Relaxed point defects in BaCuScS3 (Cmcm)

Each is one defect in a periodic cell, named by the atoms that it adds and removes. Nearby atoms may have rearranged, and its site needn't be the most stable one. Unless it was free, the lattice is the bulk crystal's, which may come from another functional.

One S vacancy (Ba10Cu10S29Sc10, charge +2), loosely relaxed in r2SCAN:
59
Lattice="0 0 9.8059 -9.7334 -6.7235 0 9.7334 -6.7235 0" pbc="T T T"
Sc -5.92 -6.74 0.001
Sc 5.919 -6.738 0
S -3.858 -8.413 0.512
S 3.861 -8.412 0.51
S -1.941 -1.712 0.514
S 1.945 -1.715 0.514
S 0.002 -12.622 2.443
Cu -7.787 -7.199 2.449
Cu 7.788 -7.196 2.449
S 1.955 -5.952 2.409
S -5.835 -5.915 2.444
S -1.954 -5.946 2.409
S 5.835 -5.914 2.444
Ba 0.01 -3.432 2.427
Ba -2.01 -10.234 2.516
Ba 2.016 -10.232 2.516
Cu -3.905 -7.203 2.454
Cu 3.908 -7.205 2.454
Ba -3.899 -3.438 2.465
Ba 3.888 -3.439 2.466
Cu 0 -6.893 2.804
S 0 -8.497 4.324
S -3.904 -8.444 4.38
S 3.905 -8.447 4.38
S -1.942 -1.725 4.366
S 1.944 -1.725 4.368
Sc -5.851 -6.74 4.898
Sc 5.853 -6.741 4.897
Sc 0.002 -0.03 4.884
Sc -2.001 -6.751 4.954
Sc 2.005 -6.752 4.951
S -1.957 -11.762 5.406
S 1.961 -11.762 5.404
S 0.003 -5.09 5.412
S -3.877 -5.039 5.421
S 3.881 -5.041 5.416
Ba 0.015 -10.081 7.173
Ba -3.896 -9.986 7.311
Ba 3.876 -9.988 7.311
Cu -3.892 -6.252 7.349
Cu 3.893 -6.25 7.348
Ba -1.923 -3.254 7.308
Ba 1.936 -3.252 7.304
S 0.001 -0.805 7.349
S -1.944 -7.573 7.423
S 1.949 -7.575 7.424
S -5.849 -7.535 7.359
S 5.85 -7.536 7.358
Cu 0.004 -6.306 7.356
Cu -7.783 -6.245 7.36
Cu 7.784 -6.246 7.361
S -3.98 -4.939 9.244
S 3.981 -4.937 9.244
S -1.913 -11.692 9.276
S 1.915 -11.693 9.278
S 0.002 -5.146 9.328
Sc -2.204 -6.52 9.749
Sc 2.208 -6.517 9.745
Sc 0.004 -13.432 9.795

One Ba vacancy (Ba9Cu10S30Sc10, charge -2), loosely relaxed in r2SCAN:
59
Lattice="0 0 9.8059 -9.7334 -6.7235 0 9.7334 -6.7235 0" pbc="T T T"
Sc -5.845 -6.724 0.01
Sc -1.924 -6.734 0.009
Sc 1.925 -6.733 0.01
Sc 5.853 -6.722 0.008
Sc -0.002 -0.007 0.02
S 0.002 -8.488 0.503
S -3.934 -8.446 0.526
S 3.943 -8.444 0.525
S -1.947 -1.63 0.502
S 1.949 -1.625 0.501
S 0.004 -12.551 2.446
Ba -2.01 -10.153 2.447
Cu 0.001 -7.282 2.449
Cu 3.885 -7.186 2.449
Cu 7.817 -7.151 2.45
Cu -7.804 -7.148 2.45
S -1.895 -5.97 2.447
S 1.895 -5.969 2.449
S -5.799 -5.845 2.447
S 5.802 -5.85 2.447
Ba -3.6 -3.462 2.449
Ba 3.614 -3.459 2.443
Ba 2.009 -10.148 2.45
Cu -3.883 -7.188 2.45
S 0.001 -8.491 4.391
S -3.937 -8.446 4.372
S 3.941 -8.445 4.37
S -1.944 -1.63 4.396
S 1.949 -1.628 4.396
Sc -5.847 -6.722 4.888
Sc -1.921 -6.736 4.886
Sc 1.925 -6.736 4.887
Sc 5.853 -6.724 4.886
Sc 0 -0.003 4.874
S -1.96 -11.711 5.435
S 1.963 -11.709 5.438
S 0.005 -5.066 5.449
S -3.85 -5.017 5.433
S 3.86 -5.016 5.433
Ba -0.015 -10.026 7.348
Ba 3.939 -10.01 7.348
Ba -1.92 -3.274 7.349
S 0.001 -0.803 7.349
Ba -3.904 -10.008 7.351
S -1.955 -7.606 7.351
S 1.962 -7.608 7.352
S -5.832 -7.537 7.351
S 5.835 -7.534 7.351
Cu -7.779 -6.252 7.354
Cu -3.862 -6.277 7.352
Cu 0.004 -6.312 7.352
Cu 3.866 -6.274 7.352
Cu 7.78 -6.251 7.354
Ba 1.914 -3.273 7.353
S -1.958 -11.707 9.27
S 1.962 -11.709 9.27
S -0.001 -5.065 9.254
S -3.855 -5.015 9.27
S 3.859 -5.013 9.269

One Cu vacancy (Ba10Cu9S30Sc10, charge -1), loosely relaxed in r2SCAN:
59
Lattice="0 0 9.8059 -9.7334 -6.7235 0 9.7334 -6.7235 0" pbc="T T T"
Sc -5.841 -6.72 0.001
Sc -1.912 -6.748 0.035
Sc 1.914 -6.749 0.033
Sc 5.847 -6.721 0.002
Sc -0.001 0 0.002
S -3.91 -8.43 0.528
S 0.001 -8.433 0.484
S 3.917 -8.43 0.531
S -1.936 -1.715 0.523
S 1.94 -1.717 0.526
S 0.003 -12.606 2.45
Ba -1.91 -10.073 2.447
Ba 1.9 -10.073 2.446
Cu -7.802 -7.197 2.449
Cu 7.808 -7.196 2.449
S -5.882 -5.874 2.449
S -1.982 -5.918 2.447
S 1.985 -5.915 2.447
S 5.887 -5.874 2.449
Ba -3.871 -3.472 2.449
Ba 3.916 -3.473 2.448
Cu -3.932 -7.156 2.45
Cu 3.942 -7.151 2.45
Ba -0.027 -3.526 2.45
S -3.91 -8.43 4.371
S 0.003 -8.437 4.41
S 3.913 -8.43 4.368
S -1.938 -1.716 4.373
S 1.938 -1.72 4.37
Sc -5.842 -6.723 4.897
Sc -1.908 -6.749 4.86
Sc 1.911 -6.747 4.861
Sc 5.849 -6.721 4.897
Sc 0 -0.004 4.897
S -1.943 -11.744 5.424
S 1.947 -11.746 5.425
S -3.895 -5.022 5.422
S 0.002 -5.01 5.42
S 3.902 -5.023 5.424
Ba -1.957 -3.295 7.35
Ba 1.953 -3.297 7.35
Ba -3.878 -9.998 7.352
Ba -0.014 -9.963 7.352
Ba 3.901 -9.999 7.352
S -5.845 -7.556 7.352
S 5.849 -7.554 7.352
S -1.952 -7.53 7.35
S 1.954 -7.533 7.35
Cu -7.793 -6.255 7.353
Cu -3.906 -6.26 7.352
Cu 3.907 -6.262 7.352
Cu 7.796 -6.254 7.353
Cu 0.001 -6.249 7.354
S 0.001 -0.835 7.352
S -1.947 -11.743 9.281
S 1.947 -11.744 9.28
S -3.897 -5.019 9.279
S 0 -5.011 9.286
S 3.9 -5.02 9.279

One Sc vacancy (Ba10Cu10S30Sc9, charge -3), relaxed in r2SCAN:
59
Lattice="0 0 9.8059 -9.7334 -6.7235 0 9.7334 -6.7235 0" pbc="T T T"
Sc -5.876 -6.726 0
Sc -1.958 -6.725 -0.001
Sc 1.958 -6.722 0
S -3.83 -8.416 0.546
S 0.001 -8.436 0.542
S 3.83 -8.413 0.544
S -2.187 -1.8 0.555
S 2.184 -1.804 0.557
Ba 0.006 -3.247 2.255
Ba -1.923 -10.274 2.404
Ba 1.927 -10.277 2.4
Cu -7.759 -7.184 2.413
Cu 7.757 -7.183 2.415
S -0.001 -12.692 2.472
Cu -3.821 -7.15 2.452
Cu 0 -7.196 2.459
Cu 3.821 -7.152 2.453
S -5.807 -5.903 2.47
S 5.803 -5.902 2.467
S -1.903 -5.839 2.456
S 1.902 -5.84 2.456
Ba -3.938 -3.433 2.461
Ba 3.923 -3.43 2.468
S -3.86 -8.422 4.362
S -0.001 -8.448 4.369
S 3.858 -8.423 4.363
S -1.985 -1.719 4.374
S 1.982 -1.716 4.376
Sc -5.85 -6.722 4.903
Sc -1.919 -6.722 4.903
Sc 1.918 -6.724 4.903
Sc 5.849 -6.725 4.901
Sc -0.001 0 4.902
S -1.982 -11.729 5.429
S 1.985 -11.73 5.43
S -3.859 -5.023 5.445
S 0 -5.001 5.436
S 3.86 -5.024 5.442
Ba -3.93 -10.014 7.337
Ba 3.922 -10.015 7.343
S -1.902 -7.609 7.35
S 1.904 -7.605 7.349
S -5.803 -7.547 7.336
S 5.806 -7.544 7.335
Cu -0.001 -6.251 7.347
S 0.001 -0.753 7.331
Cu -7.755 -6.267 7.389
Cu -3.82 -6.297 7.353
Cu 3.822 -6.295 7.353
Cu 7.76 -6.262 7.39
Ba -1.912 -3.172 7.405
Ba 1.92 -3.172 7.401
Ba 0.008 -10.2 7.549
S -2.183 -11.642 9.247
S 2.185 -11.646 9.247
S -3.83 -5.034 9.259
S -0.001 -5.013 9.264
S 3.83 -5.03 9.259
Sc 5.874 -6.721 9.804

One Sc vacancy (Ba10Cu10S30Sc9, charge -2, atomic moments summing to 0.8 μB), relaxed in r2SCAN:
59
Lattice="0 0 9.8059 -9.7334 -6.7235 0 9.7334 -6.7235 0" pbc="T T T"
Sc -5.868 -6.718 0.007
Sc -1.957 -6.726 0
Sc 1.957 -6.721 -0.001
S 0.003 -8.431 0.539
S 3.837 -8.409 0.542
S -2.174 -1.808 0.543
S -3.838 -8.421 0.551
S 2.165 -1.794 0.575
Ba 0.004 -3.29 2.273
Ba -1.913 -10.247 2.398
Ba 1.925 -10.239 2.411
Cu -7.796 -7.196 2.425
Cu 7.808 -7.18 2.36
S 0.008 -12.688 2.463
Cu -3.842 -7.15 2.453
Cu -0.001 -7.193 2.459
Cu 3.839 -7.15 2.451
S -5.826 -5.909 2.482
S -1.913 -5.852 2.456
S 1.911 -5.851 2.454
S 5.826 -5.907 2.452
Ba -3.935 -3.439 2.457
Ba 3.919 -3.444 2.47
S -1.974 -1.702 4.346
S -3.865 -8.425 4.365
S 0 -8.444 4.372
S 3.864 -8.424 4.362
S 1.973 -1.719 4.389
Sc -5.841 -6.723 4.915
Sc -1.921 -6.724 4.903
Sc 1.921 -6.723 4.902
Sc 5.84 -6.725 4.89
Sc 0 0 4.903
S -1.973 -11.727 5.416
S -3.864 -5.025 5.444
S 0 -5.002 5.433
S 3.865 -5.023 5.438
S 1.974 -11.745 5.457
Ba -3.934 -10.003 7.334
Ba 3.925 -10.009 7.348
S 1.913 -7.594 7.348
S 5.825 -7.538 7.322
Cu 0 -6.254 7.347
S -0.007 -0.76 7.342
S -1.911 -7.598 7.351
S -5.827 -7.539 7.352
Cu -7.808 -6.266 7.444
Cu -3.838 -6.299 7.354
Cu 3.842 -6.295 7.352
Cu 7.796 -6.252 7.378
Ba -1.924 -3.208 7.393
Ba 1.926 -3.199 7.405
Ba 0.01 -10.156 7.531
S -2.164 -11.653 9.228
S 2.176 -11.639 9.263
S -3.837 -5.038 9.263
S -0.002 -5.015 9.265
S 3.836 -5.026 9.255
Sc 5.867 -6.729 9.797

One interstitial S atom (Ba10Cu10S31Sc10, charge -2), loosely relaxed in r2SCAN:
61
Lattice="0 0 9.8059 -9.7334 -6.7235 0 9.7334 -6.7235 0" pbc="T T T"
Sc 0.02 -13.326 0.031
Sc -5.869 -6.606 0.034
Sc 1.959 -6.463 0.049
S 1.972 -4.041 0.376
S -0.052 -8.448 0.522
S 3.942 -8.447 0.521
S -4.025 -8.442 0.555
S -7.795 -8.003 0.602
S -1.82 -1.72 0.553
Ba -2 -10.139 2.42
Ba 1.944 -10.06 2.403
Ba -3.849 -3.415 2.426
S -0.023 -12.479 2.51
Cu -0.086 -7.257 2.464
Cu 3.974 -7.257 2.463
Cu -3.973 -7.155 2.455
Cu 7.866 -7.155 2.453
S -1.984 -5.935 2.463
S 5.873 -5.937 2.46
S -5.823 -5.759 2.512
Ba 0.029 -3.525 2.482
Ba 3.867 -3.52 2.514
Cu -7.79 -6.988 2.585
S 1.944 -6.131 2.608
S -0.057 -8.505 4.413
S 3.944 -8.507 4.411
S -3.937 -8.415 4.375
S -1.9 -1.694 4.368
S 1.944 -1.672 4.378
Sc 0.008 -13.418 4.926
Sc -1.973 -6.763 4.904
Sc 5.866 -6.765 4.9
Sc -5.855 -6.691 4.93
Sc 1.946 -6.827 4.974
S -1.962 -11.748 5.441
S 1.945 -11.704 5.446
S 0.003 -5.074 5.416
S 3.896 -5.077 5.416
S -3.881 -5.021 5.44
Ba -3.926 -10.035 7.309
S 5.923 -7.662 7.312
S -2.029 -7.648 7.314
Cu -0.065 -6.398 7.268
Cu 3.965 -6.404 7.264
Ba -1.921 -3.313 7.31
Ba 1.949 -3.321 7.328
Ba -0.005 -9.993 7.38
Ba 3.898 -9.996 7.38
S 1.949 -7.555 7.431
S -5.864 -7.541 7.374
Cu -3.911 -6.27 7.36
Cu 7.8 -6.279 7.359
Cu -7.787 -6.237 7.364
S 0.024 -0.819 7.372
S -0.397 -5.178 9.125
S 4.306 -5.18 9.112
S 1.945 -11.598 9.235
S -1.921 -11.708 9.256
S -3.922 -4.985 9.264
Sc -2.038 -6.821 9.799
Sc 5.93 -6.824 9.792

One interstitial Ba atom (Ba11Cu10S30Sc10, charge +2), loosely relaxed in r2SCAN:
61
Lattice="0 0 9.8059 -9.7334 -6.7235 0 9.7334 -6.7235 0" pbc="T T T"
S -3.784 -8.229 0.445
S 1.793 -1.518 0.453
S 3.865 -8.462 0.572
S -0.036 -8.396 0.561
S -1.972 -1.667 0.565
Ba 3.887 -3.447 0.955
Ba 1.911 -10.156 2.447
Ba -1.984 -10.096 2.449
Cu -3.932 -7.145 2.449
Cu 0.023 -7.087 2.45
Cu 3.86 -7.123 2.448
Cu 7.677 -7.075 2.45
S -5.879 -5.875 2.446
S 1.992 -5.763 2.448
S 5.719 -5.756 2.446
Ba -3.922 -3.434 2.449
Ba -0.028 -3.375 2.438
S -0.072 -12.552 2.451
Cu -7.829 -7.145 2.451
S -1.949 -5.835 2.451
Ba 3.83 -3.465 3.944
S 3.863 -8.463 4.325
S -0.038 -8.397 4.337
S -1.971 -1.668 4.333
S -3.808 -8.252 4.439
S 1.781 -1.509 4.45
Sc -0.137 -13.327 4.914
Sc 1.904 -6.843 4.91
Sc 5.823 -6.84 4.906
Sc -1.881 -6.611 4.909
Sc -5.871 -6.51 4.934
S -2.099 -11.711 5.428
S 1.883 -11.677 5.44
S -3.887 -4.954 5.437
S 0.09 -4.989 5.427
S 3.874 -5.357 5.802
Ba -0.1 -10.055 7.349
Ba 3.864 -10.067 7.341
Ba -3.814 -9.923 7.341
S -1.926 -7.465 7.348
Cu 3.86 -6.899 7.35
Ba -1.897 -3.322 7.346
S 1.804 -7.751 7.351
S 5.918 -7.752 7.351
S -5.86 -7.535 7.352
Cu -7.802 -6.248 7.355
Cu -3.908 -6.246 7.353
Cu 0.043 -6.246 7.353
Cu 7.669 -6.241 7.355
Ba 1.807 -3.197 7.352
S -0.076 -0.728 7.353
S 3.855 -5.363 8.904
S -2.104 -11.706 9.279
S 1.883 -11.67 9.263
S 0.091 -4.985 9.276
S -3.888 -4.942 9.261
Sc -0.134 -13.331 9.796
Sc 1.904 -6.843 9.799
Sc 5.82 -6.845 9.796
Sc -1.87 -6.603 9.792
Sc -5.867 -6.499 9.761

One interstitial Cu atom (Ba10Cu11S30Sc10, charge +1), loosely relaxed in r2SCAN:
61
Lattice="0 0 9.8059 -9.7334 -6.7235 0 9.7334 -6.7235 0" pbc="T T T"
Sc -5.805 -6.746 0.003
Sc -1.959 -6.742 0.015
Sc 5.852 -6.743 0.015
Sc 9.699 -6.746 0.003
Cu 1.946 -4.105 0.353
S -3.876 -8.451 0.542
S 0.003 -8.45 0.537
S 3.891 -8.449 0.536
S -1.963 -1.728 0.541
S 1.948 -1.815 0.555
Cu -7.786 -7.209 2.446
Cu 0.045 -7.143 2.436
Cu 3.852 -7.141 2.434
S -1.942 -5.898 2.45
S 5.837 -5.898 2.448
S 1.947 -5.793 2.362
S 0 -12.659 2.453
Ba -1.919 -10.185 2.457
Ba 1.953 -10.21 2.464
Cu -3.872 -7.195 2.458
Cu 7.767 -7.196 2.458
S -5.84 -5.935 2.452
Ba -3.931 -3.462 2.457
Ba -0.081 -3.395 2.652
Ba 3.978 -3.396 2.653
S 0.018 -8.41 4.349
S 3.873 -8.409 4.348
S -3.856 -8.404 4.414
S -1.986 -1.681 4.414
S 1.946 -1.674 4.39
Sc -0.019 -13.416 4.926
Sc -5.822 -6.693 4.925
Sc -1.938 -6.722 4.905
Sc 1.946 -6.727 4.862
Sc 5.829 -6.723 4.904
S -1.951 -11.726 5.435
S 1.947 -11.735 5.435
S -3.89 -5.003 5.435
S -0.005 -5.027 5.432
S 3.898 -5.028 5.433
Ba 1.95 -3.239 7.132
S 1.944 -7.572 7.311
Ba -3.891 -9.994 7.379
Ba 0.015 -10.017 7.363
Ba 3.881 -10.015 7.363
S -5.832 -7.551 7.362
S -1.931 -7.537 7.367
S 5.823 -7.535 7.366
Cu -7.787 -6.262 7.355
Cu -3.891 -6.254 7.353
Cu 0.022 -6.266 7.358
Cu 3.866 -6.27 7.357
Cu 7.784 -6.255 7.354
Ba -1.955 -3.27 7.38
S -0.007 -0.828 7.362
S -1.949 -11.761 9.294
S 1.946 -11.801 9.308
S -3.892 -5.037 9.293
S 0.019 -4.994 9.266
S 3.869 -4.995 9.264
Sc 1.946 -6.864 9.763

One interstitial Sc atom (Ba10Cu10S30Sc11, charge +3), relaxed in r2SCAN:
61
Lattice="0 0 9.8059 -9.7334 -6.7235 0 9.7334 -6.7235 0" pbc="T T T"
Sc 1.883 -6.781 0.019
Sc 5.903 -6.78 0.018
Sc -1.843 -6.656 -0.001
Sc 9.628 -6.658 0
Sc -5.841 -6.318 0.121
S -0.016 -8.43 0.525
S 3.893 -8.4 0.498
S -1.931 -1.709 0.526
S -3.927 -8.392 0.657
S 1.973 -1.671 0.655
Cu 3.893 -7.198 2.441
S 1.936 -5.927 2.444
S 5.85 -5.929 2.446
S 0.011 -12.642 2.46
Ba -1.932 -10.211 2.45
Ba 1.931 -10.14 2.488
Cu -0.009 -7.207 2.46
Cu 7.796 -7.207 2.46
Cu -7.759 -7.11 2.547
Cu -3.922 -7.109 2.548
S -1.958 -5.922 2.462
Ba -0.017 -3.488 2.452
Ba -3.88 -3.417 2.489
S -5.841 -5.844 2.558
Ba 3.892 -3.566 2.852
S -0.033 -8.468 4.381
S 3.891 -8.45 4.37
S -3.909 -8.423 4.409
S -1.916 -1.742 4.382
S 1.96 -1.7 4.409
Sc 1.909 -6.817 4.867
Sc 5.877 -6.817 4.868
Sc -1.969 -6.75 4.929
Sc 0.022 -0.026 4.929
Sc -5.841 -6.697 4.972
S -1.882 -11.813 5.375
S -0.064 -5.086 5.371
S 3.893 -5.108 5.439
S 1.972 -11.789 5.505
S -3.92 -5.065 5.504
Ba -3.731 -10.135 7.001
Ba 1.776 -3.415 7.005
Ba 3.889 -9.941 7.321
Cu -0.071 -6.28 7.345
Cu 3.892 -6.34 7.347
Cu 7.854 -6.281 7.346
Ba -1.973 -3.256 7.348
Ba 0.029 -9.98 7.351
S -1.979 -7.572 7.403
S 1.921 -7.518 7.359
S 5.862 -7.52 7.361
Cu -7.765 -6.303 7.431
Cu -3.918 -6.303 7.432
S 0.029 -0.848 7.404
S -5.84 -7.658 7.544
S 3.892 -4.963 9.205
S -1.964 -11.722 9.255
S 1.915 -11.691 9.294
S -3.864 -4.966 9.294
S 0.012 -5 9.254
Sc -5.842 -9.286 9.41

One interstitial Sc atom (Ba10Cu10S30Sc11, charge +2, atomic moments summing to 0.7 μB), loosely relaxed in r2SCAN:
61
Lattice="0 0 9.8059 -9.7334 -6.7235 0 9.7334 -6.7235 0" pbc="T T T"
Sc -0.064 -13.389 0.006
Sc 1.889 -6.756 0.016
Sc 5.89 -6.755 0.016
Sc -1.885 -6.669 0.004
Sc -5.834 -6.398 0.13
S -0.003 -8.425 0.529
S 3.893 -8.398 0.503
S -1.942 -1.702 0.53
S -3.87 -8.393 0.652
S 1.919 -1.682 0.656
Ba -1.92 -10.203 2.436
Cu 3.893 -7.198 2.444
Ba -0.023 -3.481 2.44
S 0.002 -12.635 2.47
Ba 1.937 -10.151 2.458
Cu -0.005 -7.207 2.462
Cu 7.793 -7.206 2.461
Cu -7.769 -7.107 2.542
Cu -3.915 -7.106 2.543
S -1.95 -5.915 2.47
S 1.936 -5.923 2.452
S 5.849 -5.924 2.454
Ba -3.89 -3.426 2.46
S -5.842 -5.848 2.579
Ba 3.884 -3.556 2.824
S -0.026 -8.472 4.382
S 3.891 -8.457 4.37
S -3.9 -8.432 4.401
S -1.924 -1.747 4.381
S 1.95 -1.709 4.402
Sc -1.972 -6.753 4.929
Sc 1.912 -6.819 4.871
Sc 5.873 -6.819 4.873
Sc 0.025 -0.029 4.929
Sc -5.843 -6.702 4.972
S -1.884 -11.812 5.378
S -0.063 -5.086 5.375
S 3.893 -5.102 5.428
S 1.967 -11.783 5.505
S -3.915 -5.061 5.506
Ba -3.743 -10.133 7.01
Ba 1.786 -3.415 7.012
Cu -0.072 -6.282 7.348
Cu 7.855 -6.282 7.349
Ba 0.039 -9.99 7.377
Ba 3.886 -9.966 7.365
S -1.97 -7.586 7.395
S 1.929 -7.512 7.361
S 5.856 -7.516 7.363
Cu -7.779 -6.303 7.432
Cu -3.906 -6.31 7.431
Cu 3.894 -6.318 7.356
Ba -1.976 -3.266 7.375
S 0.022 -0.857 7.398
S -5.842 -7.665 7.479
S 3.894 -4.951 9.239
S -1.959 -11.722 9.255
S 1.901 -11.684 9.284
S -3.845 -4.958 9.28
S 0.008 -4.999 9.253
Sc -5.844 -9.217 9.392

S in place of one Ba atom (Ba9Cu10S31Sc10, charge -2), loosely relaxed in r2SCAN:
60
Lattice="0 0 9.8059 -9.7334 -6.7235 0 9.7334 -6.7235 0" pbc="T T T"
Sc 1.94 -6.862 0.04
Sc -1.932 -6.822 0.018
Sc -5.784 -6.706 0.029
Sc -9.616 -6.644 0.066
S -1.1 -3.111 0.343
S 0.022 -8.58 0.535
S -3.939 -8.49 0.535
S 3.985 -8.473 0.541
S 7.739 -7.971 0.65
S 2.033 -1.553 0.55
Ba -3.499 -3.475 2.385
S 0.04 -12.509 2.516
Ba 2.062 -10.152 2.514
Ba -1.994 -10.143 2.477
Cu 0.022 -7.327 2.457
Cu -3.895 -7.229 2.458
Cu 3.91 -7.215 2.461
Cu -7.789 -7.116 2.516
S -1.892 -6.07 2.454
S 1.911 -6.026 2.453
S -5.754 -5.844 2.477
S 5.769 -5.806 2.499
Ba 3.579 -3.444 2.492
Cu 7.79 -7.003 2.656
S -3.963 -8.481 4.392
S 0.015 -8.523 4.417
S 3.979 -8.448 4.401
S 1.934 -1.619 4.444
S -1.955 -1.609 4.469
Sc 0.014 -13.426 4.935
Sc -1.928 -6.796 4.885
Sc 1.94 -6.767 4.897
Sc -5.848 -6.732 4.908
Sc 5.831 -6.697 4.938
S -3.852 -5.063 5.425
S 0.01 -5.106 5.446
S -1.969 -11.689 5.47
S 1.983 -11.693 5.468
S 3.816 -5.011 5.478
Ba -1.931 -3.328 7.23
S -1.976 -7.657 7.346
S 1.984 -7.666 7.349
Cu 0.006 -6.428 7.273
Cu -3.883 -6.333 7.345
Ba -3.947 -10.012 7.354
Ba -0.005 -10.043 7.378
Ba 3.967 -10.032 7.358
S -5.867 -7.557 7.369
S 5.847 -7.522 7.404
Cu 3.849 -6.297 7.369
Cu -7.78 -6.23 7.375
Cu 7.766 -6.216 7.406
S -0.015 -0.756 7.413
Ba 1.858 -3.267 7.473
S 0.057 -5.302 9.223
S -3.843 -5.062 9.244
S -1.985 -11.653 9.308
S 2 -11.667 9.288
S 3.789 -4.996 9.276
Sc 5.702 -6.58 9.802

S in place of one Ba atom (Ba9Cu10S31Sc10, charge -4), loosely relaxed in r2SCAN:
60
Lattice="0 0 9.8059 -9.7334 -6.7235 0 9.7334 -6.7235 0" pbc="T T T"
Sc 0.001 -13.334 0.017
Sc -5.804 -6.671 0.013
Sc 5.805 -6.666 0.01
S -1.963 -1.443 0.417
S 1.961 -1.447 0.416
S 0.002 -8.592 0.466
S -4.011 -8.479 0.467
S 4.016 -8.481 0.47
S 0 -12.437 2.444
Ba -2.11 -10.106 2.441
Ba 2.111 -10.11 2.442
Cu 0.001 -7.428 2.447
Cu -4.059 -7.328 2.446
Cu 4.061 -7.33 2.447
Cu -7.826 -7.06 2.447
Cu 7.824 -7.058 2.448
S -1.958 -6.314 2.447
S 1.96 -6.316 2.441
S -5.742 -5.783 2.444
S 5.743 -5.784 2.444
Ba -2.973 -3.524 2.444
Ba 2.973 -3.518 2.438
S -0.003 -3.439 2.441
S 0.001 -8.595 4.422
S -4.013 -8.482 4.419
S 4.015 -8.485 4.42
S -1.957 -1.449 4.474
S 1.965 -1.45 4.472
Sc 0.003 -13.335 4.873
Sc -1.911 -6.829 4.905
Sc 1.913 -6.829 4.902
Sc -5.805 -6.669 4.877
Sc 5.805 -6.673 4.874
S -1.999 -11.623 5.444
S 2.006 -11.623 5.444
S 0.002 -5.138 5.449
S -3.763 -5.019 5.44
S 3.766 -5.019 5.437
Ba 0.016 -10.057 7.345
Ba -4.004 -10.012 7.343
Ba 3.98 -10.014 7.346
S -1.953 -7.685 7.349
S 1.956 -7.683 7.345
S -5.823 -7.489 7.347
S 5.823 -7.489 7.347
Cu -3.806 -6.298 7.35
Cu 7.745 -6.195 7.35
Ba -1.904 -3.241 7.347
Ba 1.917 -3.24 7.342
S 0.001 -0.705 7.347
Cu 0 -6.36 7.351
Cu 3.806 -6.295 7.351
Cu -7.745 -6.194 7.351
S -2.003 -11.619 9.248
S 0.003 -5.135 9.248
S 2.003 -11.62 9.253
S -3.766 -5.014 9.253
S 3.762 -5.016 9.258
Sc -1.911 -6.826 9.793
Sc 1.912 -6.829 9.786

S in place of one Ba atom (Ba9Cu10S31Sc10, charge -3, atomic moments summing to 0.6 μB), relaxed in r2SCAN:
60
Lattice="0 0 9.8059 -9.7334 -6.7235 0 9.7334 -6.7235 0" pbc="T T T"
Sc 0.001 -13.35 0.012
Sc -5.811 -6.677 0.012
Sc 5.811 -6.676 0.009
S -1.958 -1.485 0.445
S 1.959 -1.487 0.442
S 0.002 -8.577 0.465
S -3.984 -8.472 0.483
S 3.986 -8.468 0.485
S 0 -12.489 2.444
Ba -2.076 -10.134 2.441
Ba 2.082 -10.135 2.444
Cu 0.002 -7.431 2.448
Cu -3.981 -7.282 2.445
Cu 3.984 -7.282 2.447
Cu -7.796 -7.086 2.444
Cu 7.795 -7.086 2.448
S -1.912 -6.206 2.447
S 1.915 -6.206 2.444
S -5.739 -5.806 2.445
S 5.74 -5.805 2.444
Ba -3.189 -3.508 2.445
S -0.001 -3.53 2.435
Ba 3.184 -3.508 2.438
S 0.001 -8.58 4.426
S -3.985 -8.471 4.402
S 3.986 -8.474 4.404
S -1.956 -1.489 4.446
S 1.962 -1.488 4.442
Sc 0.003 -13.352 4.876
Sc -1.912 -6.807 4.905
Sc 1.914 -6.805 4.902
Sc -5.811 -6.676 4.879
Sc 5.811 -6.679 4.877
S -1.988 -11.64 5.437
S 1.994 -11.637 5.442
S -3.784 -5.012 5.435
S 3.789 -5.01 5.437
S 0.003 -5.131 5.453
Ba -3.959 -10.005 7.345
Ba -0.004 -10.039 7.345
Ba 3.969 -10.004 7.346
S -1.961 -7.656 7.348
S 1.962 -7.657 7.347
S -5.831 -7.489 7.347
S 5.832 -7.49 7.348
Cu 0.001 -6.351 7.349
Cu -7.762 -6.203 7.35
Cu 7.763 -6.205 7.348
Ba -1.903 -3.258 7.346
Ba 1.902 -3.256 7.346
S 0.001 -0.735 7.347
Cu -3.821 -6.282 7.35
Cu 3.82 -6.283 7.351
S 0.002 -5.13 9.241
S -1.991 -11.638 9.254
S 1.99 -11.635 9.254
S -3.789 -5.008 9.26
S 3.785 -5.008 9.259
Sc -1.912 -6.803 9.792
Sc 1.913 -6.806 9.79

S in place of one Cu atom (Ba10Cu9S31Sc10, charge +3), relaxed in r2SCAN:
60
Lattice="0 0 9.8059 -9.7334 -6.7235 0 9.7334 -6.7235 0" pbc="T T T"
Sc 0.001 -0.012 0.004
S -3.903 -8.447 0.494
S 3.912 -8.449 0.486
S -1.934 -1.728 0.526
S 1.931 -1.731 0.527
S 0.038 -8.294 0.796
Ba -2.021 -10.283 2.447
S 0.071 -6.985 2.412
S 2.182 -6.004 2.445
S 5.843 -5.93 2.449
Ba -3.921 -3.409 2.45
S -0.004 -12.631 2.451
Ba 2.035 -10.307 2.459
Cu -4.001 -7.264 2.45
Cu 4.016 -7.283 2.451
Cu -7.805 -7.203 2.451
Cu 7.792 -7.202 2.451
S -5.856 -5.943 2.451
S -2.193 -5.944 2.454
Ba -0.003 -3.433 2.453
Ba 3.896 -3.388 2.451
S 0.015 -8.249 4.066
S -3.906 -8.445 4.407
S 3.904 -8.447 4.413
S -1.938 -1.728 4.374
S 1.93 -1.73 4.375
Sc -5.909 -6.754 4.905
Sc 5.906 -6.754 4.905
Sc -0.002 -0.012 4.897
Sc -2.148 -6.624 4.975
Sc 2.142 -6.634 5.008
S -1.927 -11.722 5.42
S 1.925 -11.722 5.421
S 0.011 -5.082 5.377
S -3.944 -4.993 5.445
S 3.937 -4.994 5.439
S -1.924 -7.574 7.349
S 1.928 -7.585 7.346
Ba 0.006 -10.136 7.353
Ba -3.898 -9.988 7.351
Ba 3.885 -10.005 7.351
S -5.856 -7.534 7.354
S 5.853 -7.534 7.352
Cu -3.89 -6.255 7.353
Cu 0.002 -6.254 7.353
Cu 3.893 -6.25 7.353
Cu 7.778 -6.251 7.353
Cu -7.781 -6.25 7.354
Ba -1.921 -3.244 7.355
Ba 1.926 -3.235 7.356
S -0.001 -0.8 7.354
S -1.927 -11.721 9.286
S 1.926 -11.723 9.288
S 0.009 -5.102 9.343
S -3.944 -4.995 9.262
S 3.94 -4.994 9.264
Sc -2.149 -6.629 9.725
Sc 2.158 -6.647 9.687
Sc -5.911 -6.754 9.802
Sc 5.911 -6.753 9.799
